Relaxed structures from a DFT study of antisite disorder in Al3Zr (I4/mmm); D023 structure, long-range order parameter 0.90, where 1 is ordered and 0 random

They can include metastable forms, forms that only their symmetry keeps from distorting, and reference structures, such as a clean host or a free molecule. Many lattices were held, and may come from another functional. Learned potentials proposed many of the starting structures, and made any amorphous part.

A periodic cell (156 Al and 52 Zr atoms), relaxed in PBEsol with the lattice free:
208
Lattice="-8.0349 -12.0443 -0.0086 12.0365 -8.0191 -0.0113 -0.0055 0.0159 17.1019" pbc="T T T"
Al 4.009 -18.052 0.048
Al -1.944 -16.075 0.044
Al 5.997 -16.076 0.032
Al -3.999 -14.072 0.004
Al 3.989 -14.044 0.004
Al -6.029 -12.018 0.034
Al -1.978 -12.048 0.026
Al 1.978 -12.029 0
Al -4.051 -10.03 0.047
Al 0.008 -10.017 -0.009
Al -2.017 -8.01 0.003
Al 10.005 -8.002 -0.003
Al 8.007 -5.97 0.044
Al 1.919 -16.063 0.052
Al -0.009 -14.104 0.059
Zr -3.952 -12.119 2.035
Zr 4.002 -12.019 2.019
Zr 7.996 -12.012 1.984
Zr 11.961 -8.097 2.04
Zr -0.014 -8.026 2.035
Zr 4.01 -8.01 2.044
Zr 8.023 -8.045 2.038
Zr -3.965 -7.926 2.022
Zr 0.023 -4.027 2.003
Zr 3.985 -4.026 2.014
Al 1.956 -18.036 2.147
Zr 3.957 -15.996 2.052
Al -1.972 -14.096 2.112
Al 1.954 -14.049 2.125
Al 6.003 -14.015 2.129
Zr -0.005 -11.986 2.099
Al 10.014 -10.06 2.112
Al -2.039 -10.012 2.145
Al 2.024 -9.994 2.116
Al 5.991 -10.008 2.105
Al -1.995 -5.987 2.132
Al 2.008 -6.041 2.122
Al 6.034 -6.001 2.113
Al 2.003 -2.011 2.14
Al -0.022 -16.064 2.264
Zr -6.019 -10.041 2.322
Al -0.035 -14.084 4.244
Al -2.075 -12.053 4.248
Al 2.08 -12.008 4.233
Al 3.967 -18.094 4.283
Al 2.016 -16.044 4.267
Al 6.018 -15.959 4.278
Al -4.04 -14.087 4.256
Al 4.04 -13.997 4.258
Al 8.035 -13.992 4.262
Al -6.041 -12.132 4.282
Al 6.019 -12.01 4.263
Al -3.96 -10.007 4.272
Al 4.033 -10.009 4.27
Al 8 -10.04 4.266
Al 0 -9.93 4.252
Al 10.013 -8.105 4.257
Al -2.006 -7.965 4.273
Al 2.012 -7.99 4.274
Al 6.004 -8.034 4.274
Al 7.975 -6.071 4.268
Al -0.001 -6 4.274
Al 4.001 -6.032 4.267
Al -2.006 -4.015 4.263
Al 2.001 -4.034 4.272
Al 5.952 -4.04 4.269
Al -0.003 -2.05 4.274
Zr -0.001 -12.018 6.187
Al 1.999 -18.124 6.268
Al 0.034 -16.106 6.374
Al 3.995 -16.092 6.398
Al -4.006 -12.059 6.387
Al 4.02 -12.024 6.401
Al 8.022 -12.023 6.41
Zr -6.011 -10.056 6.445
Al -4.029 -7.982 6.403
Al -0.006 -8.013 6.394
Al 4.031 -8.002 6.424
Al 8.054 -8.027 6.416
Al 11.993 -8.026 6.41
Al -0.006 -4.001 6.419
Al 3.983 -4.028 6.405
Zr -2.065 -14.135 6.481
Zr 2.051 -14.091 6.478
Zr 6.026 -14.017 6.515
Zr 10.019 -10.067 6.479
Zr 2.078 -9.953 6.518
Zr 6.016 -10.028 6.523
Zr -2.092 -9.948 6.491
Zr -1.999 -5.996 6.518
Zr 1.987 -6.013 6.538
Zr 6.021 -6.023 6.521
Zr 2 -2.002 6.518
Al 3.929 -18.059 8.47
Al 1.999 -16.127 8.48
Al 5.991 -16.067 8.506
Al 4.007 -14.051 8.52
Al -4.033 -14.03 8.524
Al 0.007 -14.02 8.469
Al -6.075 -12.024 8.517
Al -1.984 -12.037 8.462
Al 1.993 -12.037 8.494
Al -4.052 -10.052 8.528
Al 0.003 -10.065 8.496
Al 4.031 -10.024 8.547
Al -2.006 -8.021 8.541
Al 10.032 -8.013 8.532
Al 8.096 -6.032 8.514
Al 6.041 -4.021 8.545
Al 6.036 -12.019 8.555
Al 8.096 -10.018 8.59
Al 1.997 -8.016 8.555
Al 6.059 -8.016 8.551
Al -4.007 -6.004 8.559
Al -0.016 -5.989 8.557
Al 4.013 -6.012 8.553
Al 1.981 -3.989 8.559
Al -2.015 -3.945 8.611
Al -0.084 -1.993 8.584
Zr -2.006 -14.062 10.521
Zr 2.016 -14.058 10.534
Zr 5.996 -14.056 10.549
Zr -2.027 -10.01 10.523
Zr 1.998 -1.959 10.543
Zr 2 -18.028 10.602
Al -4.021 -12.02 10.647
Al 0.002 -12.035 10.643
Zr -6.05 -10.023 10.56
Zr 2.048 -10.039 10.553
Zr 6.006 -10.012 10.585
Zr -2.054 -6.053 10.57
Zr 2.052 -6.014 10.565
Zr 6.015 -6.002 10.594
Al 0.007 -16.056 10.657
Al 3.997 -16.053 10.659
Al 4.012 -12.053 10.674
Al 8.032 -12 10.674
Al -4.061 -8.036 10.694
Al 0.017 -8.026 10.672
Al 4.027 -8.017 10.708
Al 8.053 -8.014 10.681
Al 11.998 -8.009 10.652
Al -0.034 -3.979 10.672
Al 4.013 -3.986 10.688
Al 10.019 -9.958 10.803
Al 4.013 -18.026 12.813
Al -2 -16.01 12.832
Al 2.007 -16.036 12.816
Al 5.989 -16.037 12.817
Al -4.051 -14.061 12.811
Al 0.03 -14.059 12.798
Al 7.988 -14.053 12.819
Al 3.988 -14.041 12.804
Al 6.004 -12.055 12.807
Al -6.014 -12.007 12.794
Zr -2.016 -12.003 12.809
Al 1.974 -12.048 12.794
Al 4.004 -10.09 12.812
Al -4.078 -9.986 12.823
Al 0.034 -9.983 12.8
Al 7.956 -10.028 12.834
Al -2.058 -8.067 12.846
Al 2.012 -8.069 12.807
Al 6.066 -7.982 12.806
Al 10.027 -7.935 12.837
Zr 0.013 -6.01 12.822
Al 8.019 -5.973 12.827
Al 4.033 -5.934 12.832
Al -2.07 -4.019 12.824
Al 2.04 -3.949 12.821
Al 0.045 -1.977 12.813
Al 4.027 -8.008 14.811
Al 5.958 -9.985 14.947
Al 10.005 -10 14.919
Al -2.035 -5.997 14.942
Al 1.989 -18.018 14.979
Zr -0.002 -16.05 15.047
Al 1.978 -14.059 14.961
Al -1.986 -14.035 14.98
Al 5.994 -14.029 14.954
Al -6.05 -10.012 14.984
Al -2.044 -10.029 14.991
Al 2.041 -9.983 14.962
Zr 8.037 -8.002 15.042
Al 2.025 -6.022 14.98
Al 6.008 -6.012 14.994
Al 2.004 -1.982 14.957
Zr 3.996 -16.024 15.077
Zr 3.973 -12.057 15.063
Zr -4.039 -12.04 15.104
Zr 0.015 -12.018 15.072
Zr 7.981 -12.002 15.053
Zr -4.052 -8.006 15.104
Zr -0.038 -8.028 15.098
Zr 12.011 -7.993 15.063
Zr 4.032 -3.976 15.088
Zr -0.019 -3.95 15.068
Al 3.997 -9.939 17.036
Al 2.062 -7.999 17.047
Al 5.952 -7.991 17.043
Al 4.021 -6.062 17.046
Al 7.985 -14.001 17.074
Al 5.976 -11.984 17.07
Al 7.991 -9.989 17.068
Al 0.005 -6.01 17.091
Al -2.027 -3.997 17.09
Al 2.015 -4.022 17.075
Al -0.008 -1.999 17.086

A periodic cell (156 Al and 52 Zr atoms), relaxed in PBEsol with the lattice free:
208
Lattice="10.0619 2.0107 8.544 2.0121 14.0481 -8.5373 -10.0612 10.0399 8.5462" pbc="T T T"
Zr 2.102 13.995 -6.5
Zr 0.01 16.097 -6.193
Al 2.035 12.026 -4.252
Al 0.027 13.977 -4.252
Al 4.07 14.022 -4.253
Al 2.131 16.04 -4.255
Al 0.002 10.006 -4.242
Al 2.047 6.042 -2.113
Al 2.052 9.996 -2.113
Al -2.014 13.999 -2.124
Al 2.028 14.047 -2.144
Al 6.034 14.054 -2.14
Zr 0.01 16.066 -2.098
Al -2.036 18.067 -2.131
Al 2.037 18.07 -2.123
Zr -0.014 8.02 -2.012
Zr 0.036 12.032 -2.028
Zr 4.027 12.057 -2.012
Zr 4.034 16.053 -2.008
Zr 8.045 16.077 -2.01
Zr -3.938 20.168 -2.02
Al -2.075 12.041 -0.06
Al -0.027 2.017 0.044
Al 2.07 4.023 -0.023
Al -0.023 6.034 0.039
Al 4.059 6.084 -0.016
Al -2.025 8.002 0.027
Al 2.098 8.025 -0.009
Al 5.981 8.027 0.006
Al -0.015 10.033 -0.019
Al 4.035 9.977 0.015
Al 2.03 12.042 0.007
Al 6.02 12.028 0.011
Al -4.037 13.98 -0.032
Al -0.004 14.051 -0.027
Al 4.014 14.052 0.01
Al 8.052 14.051 0.007
Al -2.021 16.058 -0.013
Al 1.994 16.054 -0.012
Al 6.024 16.067 0.008
Al -4.101 18.06 -0.031
Al 0.001 18.066 -0.028
Al 3.999 18.078 0.007
Al -6.036 20.07 -0.036
Al -1.986 20.074 0.011
Al -4.013 22.095 0.03
Al 10.059 16.101 0.065
Zr 0.186 4.032 2.042
Zr 4.05 3.996 2.035
Zr -4.089 8.101 2.021
Zr 0.041 8.088 2.028
Zr -0.003 12.04 2.001
Zr 8.032 12.044 2.044
Zr -0.027 16.045 2.001
Zr 3.997 16.045 2.041
Zr -0.005 20.052 2.029
Al 2.059 1.998 2.136
Al 2.094 6.076 2.076
Al 6.01 6.054 2.11
Al 2.045 10.041 2.101
Al 6.019 10.005 2.123
Al -2.023 10.053 2.107
Zr -4.016 12.043 2.051
Zr 4.024 12.073 2.051
Al -6.009 14.019 2.124
Al -2.021 14.035 2.119
Al 1.983 14.049 2.15
Al 10.06 14.061 2.133
Zr 7.975 15.999 2.053
Zr -4.014 16.052 2.064
Al -2.017 18.058 2.149
Al 1.991 18.054 2.12
Al 5.989 18.055 2.14
Zr -8.031 20.098 2.129
Zr -4.01 20.064 2.056
Zr 3.992 20.085 2.072
Al -5.998 22.07 2.139
Al -1.977 22.099 2.147
Al 4.023 8.055 2.172
Al 6.019 14.04 2.161
Al -6.037 18.057 2.157
Zr -2.011 5.986 2.335
Al 0.003 10.074 4.25
Al 1.922 20.067 4.232
Al 4.027 22.172 4.24
Al 4.048 2.018 4.272
Al -2.005 4.024 4.336
Al 2.078 4.017 4.278
Al 6.038 4.03 4.262
Al 0.108 6.039 4.266
Al 4.045 6.001 4.253
Al 8.06 6.003 4.279
Al -4.109 6.071 4.271
Al 6.089 8.029 4.254
Al 10.058 8.014 4.299
Al -6.048 8.098 4.274
Al -2.014 8.12 4.259
Al 1.999 8.068 4.254
Al 8.076 10.032 4.275
Al -4.037 10.07 4.267
Al 4.014 10.085 4.265
Al 1.986 12.039 4.261
Al 6.05 11.983 4.257
Al -6.035 12.051 4.278
Al -2.009 12.05 4.261
Al -8.046 14.035 4.287
Al -4.004 14.038 4.291
Al -0.026 14.035 4.26
Al 3.95 14.027 4.267
Al 8.086 14.015 4.277
Al -6.013 16.007 4.297
Al -2.021 16.028 4.284
Al 1.96 16.021 4.27
Al 6.002 16.051 4.267
Al -3.967 18.047 4.296
Al -0.053 18.049 4.269
Al 3.984 17.99 4.261
Al 7.974 18.047 4.288
Al -8.079 18.052 4.318
Al -6.008 20.094 4.312
Al -2.038 20.068 4.293
Al 6.032 20.081 4.278
Al -4.006 22.067 4.294
Al -0.051 22.059 4.273
Al -2.062 24.108 4.29
Zr 3.979 20.087 6.241
Al 6.03 14.036 6.267
Al 4.025 4.022 6.396
Al 8.051 4.048 6.44
Zr -2.012 6.019 6.43
Al 4.021 8.04 6.365
Al 8.065 8.016 6.421
Al -3.999 8.076 6.424
Al -0.007 8.056 6.403
Al -3.998 12.028 6.414
Al -0.014 12.026 6.415
Al -8.047 12.05 6.397
Al 4.044 12.072 6.394
Al 8.028 12.061 6.404
Al -0.042 16.016 6.413
Al 4.046 16 6.43
Al -4.039 16.074 6.433
Al -6.023 18.052 6.388
Al 0.006 20.074 6.396
Zr 1.916 22.22 6.428
Al -0.044 24.137 6.427
Zr 6.019 6.047 6.504
Zr 10.088 6.031 6.541
Zr 2.014 6.053 6.497
Zr -2.005 10.041 6.479
Zr 2.023 10.04 6.487
Zr 6.037 10.01 6.49
Zr -6.035 10.061 6.529
Zr -6.01 14.011 6.52
Zr -2.015 14.041 6.535
Zr 1.977 14.036 6.525
Zr 1.921 17.941 6.458
Zr 6.09 17.993 6.496
Zr -2 18.051 6.514
Al -4.05 20.044 6.459
Zr -2.027 22.086 6.528
Al -0.023 6.045 8.532
Al 3.986 6.038 8.526
Al 1.973 8.048 8.545
Al 4.026 10.048 8.508
Al -8.031 10.055 8.538
Al 2.007 12.045 8.537
Al 6.047 12.121 8.464
Al 4.082 14.037 8.498
Al -2.021 16.071 8.548
Al 4.033 18.061 8.503
Zr 2.004 20.083 8.535
Al 6.069 4.031 8.59
Al 8.052 6.034 8.64
Al 6.07 8.036 8.58
Al -2.003 8.084 8.578
Al -3.94 10.04 8.602
Al -0.065 10.041 8.585
Al -5.992 12.033 8.557
Al -2.008 11.973 8.606
Al -4.02 14.045 8.558
Al -0.014 14.035 8.565
Al 2.036 16.037 8.553
Al -0.004 18.016 8.568
Al -1.983 20.052 8.558
Al -0.011 22.117 8.571
Al 2.016 24.087 8.562
Zr 5.867 6.034 10.594
Zr -6.025 10.04 10.578
Zr 2.024 10.065 10.56
Zr -2.014 14.076 10.578
Zr 2.008 14.056 10.576
Zr -1.991 18.046 10.594
Zr 2.034 18.017 10.65
Al -0.05 8.078 10.66
Al 3.992 8.063 10.661
Al -3.989 12.03 10.69
Al -0.026 12.035 10.689
Al 4.022 12.088 10.655
Al 0.002 16.041 10.701
Al 0.009 20.075 10.696
Al -2.037 10.084 10.832
Al 0.022 10.112 12.812
Al -2.019 12.123 12.836
Al 2.021 12.094 12.813
Al 0.015 14.065 12.821
Al 2.031 10.069 14.952
Zr -0.004 12.056 15.067

A periodic cell (156 Al and 52 Zr atoms), relaxed in PBEsol with the lattice free:
208
Lattice="-12.0098 4.0077 0.0062 -4.0095 -16.0496 0.0071 -0.0104 -0.0049 17.1548" pbc="T T T"
Al -8.026 -14.079 0.028
Al -7.983 -10.053 0.015
Al -4.005 -10.096 0.049
Al -12.044 -10.029 0.049
Zr -3.939 -1.925 0.015
Al -12.032 2.06 0.033
Al -3.995 -14.032 0.062
Al -5.926 -12.056 0.067
Al -14.102 -12.036 0.067
Al -14.088 -8.042 0.063
Al -1.897 0.081 0.075
Zr -8.058 -12.072 2.043
Zr -11.983 -8.067 2.034
Zr -8.031 -8.032 2.001
Zr -3.979 -7.975 2
Zr -12 -3.958 2.004
Zr -8.007 -3.993 2.015
Zr -11.998 -12.052 2.079
Al -14.062 -10.058 2.143
Al -5.976 -10.069 2.107
Al -14.046 -6.07 2.073
Al -10.019 -5.998 2.148
Al -6.024 -6.017 2.121
Al -1.989 -5.992 2.137
Zr -3.997 -4.024 2.067
Al -9.977 -1.987 2.132
Al -5.998 -1.987 2.123
Zr -11.996 -0.031 2.055
Zr -8.012 0.012 2.099
Al -10.053 2.031 2.123
Al -5.964 -14.029 2.17
Al -10.006 -10.052 2.165
Al -1.963 -1.967 2.159
Zr -4.019 0.058 2.168
Al -6.038 1.996 2.154
Al -4.029 -16.011 2.31
Al -4.031 -12.123 2.279
Al -4.03 -14.066 4.321
Al -7.994 -14.043 4.305
Al -13.968 -12.05 4.318
Al -10.023 -12.01 4.316
Al -6.081 -12.009 4.308
Al -8.065 -10.059 4.305
Al -12.002 -10.044 4.324
Al -3.908 -10.05 4.266
Al -13.994 -8.129 4.312
Al -9.992 -8.056 4.323
Zr -5.981 -8.063 4.26
Al -2.055 -7.93 4.312
Zr -12.088 -6.019 4.266
Al -8.039 -5.989 4.277
Al -3.985 -5.97 4.295
Al -9.998 -3.992 4.291
Al -6.034 -3.996 4.274
Al -2 -4.007 4.282
Al -12.008 -2.005 4.318
Al -8.034 -2.02 4.306
Al -4.012 -2.03 4.329
Al -6.017 -0.073 4.316
Al -10.008 -0.026 4.301
Al -2.071 -0.037 4.336
Al -11.998 1.959 4.289
Al -8.068 1.973 4.297
Al -6.016 1.986 6.309
Al -8.058 -12.081 6.442
Al -4.005 -12.059 6.427
Al -12.027 -8.041 6.438
Al -8 -8.045 6.432
Al -12.022 -4.011 6.441
Al -8.034 -4.004 6.417
Al -4 -3.995 6.428
Al -12.013 -0.009 6.436
Al -7.989 0.012 6.448
Al -4.053 0.012 6.442
Al -0.01 -0.022 6.407
Zr -6.001 -14.053 6.527
Al -11.995 -12.088 6.464
Zr -14.043 -10.073 6.549
Al -4.019 -7.998 6.456
Zr -10.031 1.991 6.546
Zr -10.029 -10.052 6.591
Zr -6.002 -10.073 6.555
Zr -14.04 -6.032 6.584
Zr -10.012 -6.026 6.581
Zr -6.019 -5.978 6.565
Zr -2.002 -5.983 6.58
Zr -10.012 -2 6.58
Zr -6.027 -2.039 6.563
Zr -1.998 -2.009 6.556
Al -8.074 -14.061 8.545
Al -6.014 0.071 8.52
Al -7.964 1.995 8.547
Al -4.017 -14.055 8.574
Al -14.016 -12.061 8.578
Al -10.023 -12.119 8.558
Al -6.021 -12.046 8.563
Al -12.014 -10.063 8.581
Al -8.024 -10.046 8.577
Al -4.003 -10.03 8.58
Al -14.012 -8.044 8.585
Al -10.024 -8.045 8.597
Al -6.016 -8.03 8.592
Al -12.022 -6.032 8.6
Al -8.026 -6.037 8.586
Al -4.017 -6.026 8.59
Al -14.013 -4.012 8.592
Al -10.023 -4.019 8.591
Al -6.021 -4.016 8.599
Al -2.013 -4.008 8.582
Al -12.018 -1.999 8.593
Al -8.01 -1.998 8.583
Al -4.027 -1.98 8.576
Al -10.009 0.008 8.578
Al -2.016 0.011 8.561
Al -12.012 2.003 8.584
Zr -5.991 -14.032 10.592
Zr -14.016 -10.038 10.592
Zr -10.015 -10.033 10.622
Zr -6.02 -10.043 10.604
Zr -14.021 -6.028 10.614
Zr -10.026 -6.043 10.62
Zr -6.01 -6.034 10.623
Zr -2.014 -6.028 10.606
Zr -10.032 -2.017 10.601
Zr -6.022 -2.04 10.618
Zr -2.007 -1.997 10.567
Zr -10.038 2.013 10.616
Al -4.013 -16.044 10.712
Zr -10.028 -14.015 10.661
Al -12.029 -12.034 10.735
Al -8.01 -12.045 10.74
Al -4.008 -12.038 10.728
Al -8.012 -8.037 10.75
Al -4.014 -8.036 10.744
Al -12.024 -4.028 10.746
Al -8.029 -4.039 10.748
Al -12.031 -0.001 10.723
Al -8.021 0.012 10.688
Al -12.022 -8.036 10.754
Al -4.004 -4.015 10.756
Al -4.02 0.015 10.757
Al -4.016 -14.026 12.844
Al -10.047 -0.002 12.82
Al -1.997 0 12.825
Al -7.984 -14.001 12.885
Al -14.045 -12.016 12.874
Al -10.011 -12.034 12.917
Al -6.009 -12.032 12.86
Al -12.019 -10.034 12.874
Al -8.013 -10.036 12.876
Al -4.008 -10.034 12.86
Al -14.018 -8.037 12.867
Al -10.016 -8.047 12.878
Al -6.01 -8.039 12.87
Al -12.028 -6.051 12.874
Al -8.015 -6.046 12.862
Al -4.001 -6.046 12.871
Al -14.022 -4.033 12.874
Al -10.038 -4.048 12.871
Al -6.003 -4.024 12.882
Al -1.981 -4.004 12.853
Al -8.047 -2.113 12.867
Al -12.013 -2.042 12.872
Al -4.001 -2.008 12.856
Zr -6.097 0.031 12.913
Al -12.002 2.019 12.858
Al -8.078 2.125 12.889
Al -8.12 -0.03 14.922
Al -5.974 -14.008 15.032
Al -14.06 -10.023 15.029
Al -10.011 -10.036 15.019
Al -6.005 -10.041 15.011
Al -10.028 -6.053 15.002
Al -14.022 -6.041 15.023
Al -6.005 -6.043 15.009
Al -1.981 -6.04 15.003
Al -9.997 -2.05 14.994
Al -6.016 -1.967 15.042
Al -1.981 -2.021 14.976
Al -9.994 2.031 15.048
Zr -4.016 -16.04 15.062
Zr -4.009 -12.017 15.079
Zr -12.029 -8.05 15.131
Zr -8.006 -8.039 15.132
Zr -4.006 -8.041 15.108
Zr -8.031 -4.079 15.121
Zr -3.976 -4.069 15.081
Zr -12.024 -4.048 15.128
Zr -11.97 -0.014 15.089
Zr -3.95 0.057 15.056
Al -6.078 1.992 15.067
Zr -12.051 -11.973 15.159
Zr -7.999 -12.036 15.163
Al -5.998 -8.044 17.143
Al -4.006 -6.013 17.134
Al -10.005 -4.023 17.145
Al -6.002 -3.996 17.131
Al -1.976 -4.034 17.149
Al -11.992 -2.003 17.137
Al -7.983 -1.957 17.111
Al -9.955 0.022 17.136
Al -6.055 0.03 17.127
Al -8.015 1.966 17.131
Al -10.043 -12.057 17.16
Al -10.012 -8.037 17.157
Al -2.025 -8.038 17.155
Al -12.032 -6.046 17.158
Al -8.005 -6.025 17.152
